Relaxed surfaces of MnCo5Pt4 (Cmcm)

Miller indices refer to the conventional cell with roughly a = 13.2 Å, b = 4.6 Å, c = 8.7 Å. A slab's termination, or an adsorbate's site, needn't be the most stable one. Unless it was free, the lattice is the bulk crystal's, which may come from another functional.

A (001) slab (10 Co, 2 Mn and 8 Pt atoms, net moment 29.7 μB), relaxed in RPBE with the first 10 atoms held:
20
Lattice="4.6058 0 0 2.3029 6.8005 0 0 0 20.7923" pbc="T T F"
Mn 0.038 0 5.789
Pt 2.379 1.409 5.906
Pt 4.682 5.392 5.906
Co 4.588 2.844 6.031
Co 2.285 3.957 6.031
Co 2.996 0 8.061
Pt 0.667 1.427 8.061
Co 3.046 2.776 8.061
Co 5.349 4.024 8.061
Pt 2.97 5.373 8.061
Pt 2.287 1.403 10.246
Pt 4.589 5.397 10.246
Mn 4.595 0 10.259
Co 4.596 2.832 10.256
Co 2.293 3.969 10.256
Co 1.562 2.793 12.29
Co 3.865 4.007 12.29
Co 1.593 0 12.38
Pt 3.936 1.408 12.431
Pt 6.239 5.393 12.431

A (001) slab (10 Co, 2 Mn and 8 Pt atoms, net moment 29.7 μB), relaxed in RPBE with the first 10 atoms held:
20
Lattice="4.6058 0 0 2.3029 6.8005 0 0 0 20.7923" pbc="T T F"
Co 1.607 0 5.932
Pt 3.948 1.407 5.88
Pt 6.251 5.393 5.88
Co 1.572 2.795 6.018
Co 3.875 4.005 6.018
Mn 0 0 8.061
Pt 2.303 1.415 8.061
Co 4.606 2.833 8.061
Co 2.303 3.967 8.061
Pt 4.606 5.386 8.061
Pt 0.683 1.409 10.238
Pt 2.986 5.392 10.238
Co 3.008 0 10.289
Co 3.053 2.772 10.257
Co 5.356 4.029 10.257
Co 4.594 2.836 12.27
Co 2.292 3.964 12.27
Pt 2.378 1.413 12.414
Pt 4.681 5.387 12.414
Mn 0.038 0 12.521

A (001) slab with O added as an adsorbate (20 Co, 4 Mn, 1 O and 16 Pt atoms, net moment 58.7 μB), relaxed in RPBE with the first 20 atoms held:
41
Lattice="2.3029 6.8005 0 -9.2115 0 0 0 0 20.7923" pbc="T T F"
Co -7.605 0 5.932
Co -2.999 0 5.932
Pt -5.263 1.407 5.88
Pt -0.657 1.407 5.88
Pt -2.96 5.393 5.88
Pt 1.646 5.393 5.88
Co -7.64 2.795 6.018
Co -3.034 2.795 6.018
Co -5.337 4.005 6.018
Co -0.731 4.005 6.018
Mn -4.606 0 8.061
Mn 0 0 8.061
Pt -6.909 1.415 8.061
Pt -2.303 1.415 8.061
Co -4.606 2.833 8.061
Co 0 2.833 8.061
Co -6.909 3.967 8.061
Co -2.303 3.967 8.061
Pt -4.606 5.386 8.061
Pt 0 5.386 8.061
Pt -8.527 1.391 10.236
Pt -3.927 1.413 10.226
Co -1.543 2.769 10.231
Co -3.848 4.034 10.239
Co -6.194 0 10.267
Co -6.17 2.782 10.268
Co 0.76 4.029 10.252
Pt -6.225 5.381 10.255
Pt -1.596 5.394 10.253
Co 0.704 6.789 10.294
Co -0.02 2.797 12.239
Co -2.316 3.949 12.246
Co -4.618 2.841 12.25
Pt -6.835 1.416 12.392
Pt -2.24 1.427 12.39
Co -6.924 3.966 12.395
Pt -4.464 5.407 12.393
Mn -9.156 0.003 12.532
Mn -4.573 0.026 12.507
Pt -0.047 5.374 12.472
O 1.754 5.37 13.579

A (001) slab with O added as an adsorbate (20 Co, 4 Mn, 1 O and 16 Pt atoms, net moment 59.4 μB), relaxed in RPBE with the first 20 atoms held:
41
Lattice="2.3029 6.8005 0 -9.2115 0 0 0 0 20.7923" pbc="T T F"
Mn -9.174 0 5.789
Mn -4.568 0 5.789
Pt -6.832 1.409 5.906
Pt -2.226 1.409 5.906
Pt -4.529 5.392 5.906
Pt 0.076 5.392 5.906
Co -4.623 2.844 6.031
Co -0.018 2.844 6.031
Co -6.926 3.957 6.031
Co -2.321 3.957 6.031
Co -6.216 0 8.061
Co -1.61 0 8.061
Pt -8.544 1.427 8.061
Pt -3.939 1.427 8.061
Co -6.165 2.776 8.061
Co -1.56 2.776 8.061
Co -3.863 4.024 8.061
Co 0.743 4.024 8.061
Pt -6.241 5.373 8.061
Pt -1.636 5.373 8.061
Co -4.605 2.841 10.243
Co -0.008 2.838 10.246
Co -6.91 3.971 10.236
Pt -4.603 5.403 10.216
Pt -0.021 5.402 10.244
Mn 2.293 6.795 10.24
Mn -4.612 0.013 10.262
Pt -6.918 1.405 10.253
Pt -2.318 1.41 10.262
Co -2.309 3.963 10.26
Co -7.635 2.82 12.275
Co -0.735 4.012 12.282
Co -5.353 4.063 12.264
Pt -0.583 1.401 12.399
Co -3.033 2.802 12.421
Pt -2.988 5.358 12.404
Pt 1.629 5.393 12.417
Co -5.311 6.754 12.366
Pt -5.38 1.42 12.462
Co -0.672 6.728 12.474
O -3.572 1.356 13.532

A (001) slab with O added as an adsorbate (20 Co, 4 Mn, 1 O and 16 Pt atoms, net moment 58.8 μB), relaxed in RPBE with the first 20 atoms held:
41
Lattice="2.3029 6.8005 0 -9.2115 0 0 0 0 20.7923" pbc="T T F"
Co -7.605 0 5.932
Co -2.999 0 5.932
Pt -5.263 1.407 5.88
Pt -0.657 1.407 5.88
Pt -2.96 5.393 5.88
Pt 1.646 5.393 5.88
Co -7.64 2.795 6.018
Co -3.034 2.795 6.018
Co -5.337 4.005 6.018
Co -0.731 4.005 6.018
Mn -4.606 0 8.061
Mn 0 0 8.061
Pt -6.909 1.415 8.061
Pt -2.303 1.415 8.061
Co -4.606 2.833 8.061
Co 0 2.833 8.061
Co -6.909 3.967 8.061
Co -2.303 3.967 8.061
Pt -4.606 5.386 8.061
Pt 0 5.386 8.061
Pt -8.54 1.396 10.242
Pt -3.932 1.417 10.22
Co -1.553 2.775 10.238
Pt -6.227 5.387 10.231
Pt -1.619 5.389 10.214
Co -6.178 2.791 10.284
Co 0.763 4.026 10.272
Co -3.873 4.059 10.28
Co -3.91 6.767 10.31
Co 0.703 6.793 10.29
Co -2.332 3.975 12.239
Co -4.602 2.782 12.261
Co -0.016 2.841 12.254
Pt -6.858 1.432 12.396
Pt -2.227 1.43 12.389
Co -6.944 3.978 12.39
Pt -0.006 5.408 12.402
Mn -4.583 0.015 12.482
Pt -4.451 5.382 12.516
Mn -9.204 0.001 12.561
O -6.321 5.339 13.566

A (001) slab (20 Co, 4 Mn and 16 Pt atoms, net moment 59.2 μB), relaxed in RPBE with the first 20 atoms held:
40
Lattice="2.3029 6.8005 0 -9.2115 0 0 0 0 20.7923" pbc="T T F"
Co -7.605 0 5.932
Co -2.999 0 5.932
Pt -5.263 1.407 5.88
Pt -0.657 1.407 5.88
Pt -2.96 5.393 5.88
Pt 1.646 5.393 5.88
Co -7.64 2.795 6.018
Co -3.034 2.795 6.018
Co -5.337 4.005 6.018
Co -0.731 4.005 6.018
Mn -4.606 0 8.061
Mn 0 0 8.061
Pt -6.909 1.415 8.061
Pt -2.303 1.415 8.061
Co -4.606 2.833 8.061
Co 0 2.833 8.061
Co -6.909 3.967 8.061
Co -2.303 3.967 8.061
Pt -4.606 5.386 8.061
Pt 0 5.386 8.061
Pt -8.534 1.413 10.237
Pt -3.929 1.414 10.236
Pt -6.232 5.394 10.238
Pt -1.625 5.396 10.237
Co -6.209 0.003 10.29
Co -1.605 0.005 10.289
Co -6.166 2.775 10.258
Co -1.56 2.774 10.257
Co -3.863 4.034 10.259
Co 0.742 4.031 10.259
Co -4.625 2.84 12.27
Co -0.019 2.84 12.27
Co -6.927 3.967 12.27
Co -2.322 3.966 12.269
Pt -6.841 1.416 12.416
Pt -2.235 1.415 12.416
Pt -4.537 5.39 12.416
Pt 0.07 5.39 12.415
Mn -9.18 0.002 12.518
Mn -4.575 0.004 12.519
